Relaxed surfaces of KCuThSeS2 (Cmcm)

Miller indices refer to the conventional cell with roughly a = 4.1 Å, b = 14.0 Å, c = 10.9 Å. A slab's termination, or an adsorbate's site, needn't be the most stable one. Unless it was free, the lattice is the bulk crystal's, which may come from another functional.

A (010) slab (4 Cu, 4 K, 8 S, 4 Se and 4 Th atoms), relaxed in r2SCAN:
24
Lattice="4.1141 0 0 0 10.8427 0 0 0 29.7315" pbc="T T F"
K 0 8.132 8.197
S 2.057 6.238 9.589
S 2.057 10.026 9.589
Se 0 2.711 10.2
Cu 2.057 8.132 10.929
Th 0 0.052 11.306
Th 0 5.37 11.306
Cu 2.057 2.711 11.67
Se 0 8.132 12.363
S 2.057 0.81 13.006
S 2.057 4.611 13.006
K 0 2.711 14.788
K 2.057 8.132 14.943
S 0 6.231 16.726
S 0 10.033 16.726
Se 2.057 2.711 17.369
Cu 0 8.132 18.062
Th 2.057 5.473 18.425
Th 2.057 10.791 18.425
Cu 0 2.711 18.802
Se 2.057 8.132 19.532
S 0 0.816 20.143
S 0 4.605 20.143
K 2.057 2.711 21.534
